Relaxed structures: Im-3m Li(110) on Pm-3m LaPd3(100)

10 cells of Li(110) on 5 of LaPd3(100), with [1-13] along [011]; the film is strained by +3.0% and −0.4% in the plane and −1.6% along its normal. The learned potential PET-MAD placed the film on the substrate, for up to three pairs of terminations. DFT then relaxed up to 6 Å on each side of the interface, with the rest of the substrate held and the rest of the film rigid, and the same atoms of each slab alone.

The interface (La15Li50Pd45), relaxed in r2SCAN+rVV10:
110
Lattice="4.1837 4.1837 0 -12.5512 8.3675 0 0 0 34.56" pbc="T T F"
La 0 0.001 6.62
La -4.183 4.184 6.62
La 0 4.184 6.62
La -8.367 8.368 6.62
La -4.183 8.368 6.62
Pd -2.092 2.087 7.003
Pd -6.276 6.271 7.003
Pd -2.092 6.271 7.003
Pd -10.46 10.455 7.003
Pd -6.276 10.455 7.003
Pd 0.001 2.091 8.825
Pd -2.092 4.181 8.824
Pd 2.091 4.181 8.824
Pd -8.366 6.275 8.825
Pd -4.182 6.275 8.825
Pd 0.001 6.275 8.825
Pd -10.46 8.364 8.824
Pd -6.276 8.364 8.824
Pd -2.092 8.364 8.824
Pd -8.366 10.459 8.825
Pd -2.095 2.091 10.939
Pd 2.089 2.091 10.939
Pd -6.279 6.274 10.939
Pd -2.095 6.274 10.939
Pd -6.279 10.458 10.939
La -4.189 4.182 10.955
La -0.005 4.182 10.955
La 4.179 4.182 10.955
La -8.373 8.366 10.955
La -4.189 8.366 10.955
Pd -0.003 2.091 13.017
Pd -6.278 4.191 13.019
Pd -2.092 4.188 13.015
Pd 2.088 4.183 13.015
Pd -8.373 6.274 13.021
Pd -4.186 6.281 13.02
Pd 0.001 6.279 13.016
Pd -10.467 8.361 13.018
Pd -6.282 8.365 13.023
Pd -8.375 10.454 13.02
Pd -2.089 2.098 15.085
Pd 2.079 2.086 15.086
La -4.177 4.19 15.116
La 0.003 4.19 15.118
La 4.173 4.181 15.119
Pd -6.278 6.28 15.104
Pd -2.082 6.287 15.085
La -8.387 8.354 15.124
La -4.181 8.377 15.123
Pd -6.292 10.453 15.097
Pd -0.008 2.09 17.182
Pd -6.247 4.191 17.187
Pd -2.059 4.203 17.169
Pd 2.079 4.19 17.176
Pd -8.401 6.265 17.209
Pd -4.14 6.284 17.159
Pd 0.032 6.299 17.184
Pd -10.499 8.354 17.194
Pd -6.298 8.369 17.164
Pd -8.424 10.447 17.17
Li -4.1 4.25 18.638
Li -6.256 6.304 18.583
Li -4.179 8.331 18.615
Li -8.425 8.351 18.645
Li -6.366 10.412 18.634
Li -2.071 2.115 18.677
Li 2.049 2.086 18.677
Li 0.018 4.201 18.657
Li 4.128 4.157 18.654
Li -2.027 6.305 18.666
Li -8.553 6.032 20.681
Li -6.004 4.613 20.764
Li 0.046 6.547 20.841
Li -10.593 8.104 20.794
Li -6.499 8.166 20.832
Li 0.063 1.955 20.873
Li -1.852 4.213 20.905
Li 1.969 4.29 20.895
Li -3.804 6.549 20.899
Li -8.628 10.364 20.903
Li -1.899 2.211 23.347
Li 1.029 3.048 23.347
Li -3.573 4.721 23.347
Li -0.644 5.558 23.347
Li -8.175 6.395 23.347
Li -5.246 7.231 23.347
Li -2.318 8.068 23.347
Li -9.848 8.905 23.347
Li -6.92 9.742 23.347
Li -8.593 12.252 23.347
Li 0.401 1.379 25.734
Li -4.201 3.053 25.734
Li -1.273 3.89 25.734
Li 1.656 4.727 25.734
Li -5.875 5.563 25.734
Li -2.946 6.4 25.734
Li -10.477 7.237 25.734
Li -7.548 8.073 25.734
Li -4.62 8.91 25.734
Li -9.222 10.584 25.734
Li -1.915 2.227 28.067
Li 1.014 3.064 28.067
Li -3.588 4.737 28.067
Li -0.66 5.574 28.067
Li -8.19 6.411 28.067
Li -5.262 7.248 28.067
Li -2.333 8.084 28.067
Li -9.864 8.921 28.067
Li -6.935 9.758 28.067
Li -8.609 12.268 28.067

The strained slab of Im-3m Li(110) alone (Li50), relaxed in r2SCAN+rVV10:
50
Lattice="4.1837 4.1837 0 -12.5512 8.3675 0 0 0 23.04" pbc="T T F"
Li -1.927 2.234 6.803
Li 1.002 3.07 6.803
Li -3.6 4.744 6.803
Li -0.672 5.581 6.803
Li -8.202 6.417 6.803
Li -5.274 7.254 6.803
Li -2.345 8.091 6.803
Li -9.876 8.928 6.803
Li -6.947 9.764 6.803
Li -8.621 12.275 6.803
Li 0.388 1.386 9.135
Li -4.214 3.059 9.135
Li -1.285 3.896 9.135
Li 1.643 4.733 9.135
Li -5.887 5.57 9.135
Li -2.959 6.406 9.135
Li -10.489 7.243 9.135
Li -7.561 8.08 9.135
Li -4.632 8.917 9.135
Li -9.234 10.59 9.135
Li -1.91 2.216 11.517
Li 1.018 3.053 11.517
Li -3.584 4.726 11.517
Li -0.655 5.563 11.517
Li -8.186 6.4 11.517
Li -5.257 7.237 11.517
Li -2.329 8.073 11.517
Li -9.859 8.91 11.517
Li -6.931 9.747 11.517
Li -8.604 12.257 11.517
Li 0.39 1.385 13.903
Li -4.212 3.058 13.903
Li -1.283 3.895 13.903
Li 1.645 4.732 13.903
Li -5.886 5.568 13.903
Li -2.957 6.405 13.903
Li -10.488 7.242 13.903
Li -7.559 8.079 13.903
Li -4.63 8.915 13.903
Li -9.233 10.589 13.903
Li -1.926 2.232 16.237
Li 1.003 3.069 16.237
Li -3.599 4.743 16.237
Li -0.67 5.579 16.237
Li -8.201 6.416 16.237
Li -5.273 7.253 16.237
Li -2.344 8.09 16.237
Li -9.875 8.926 16.237
Li -6.946 9.763 16.237
Li -8.62 12.273 16.237
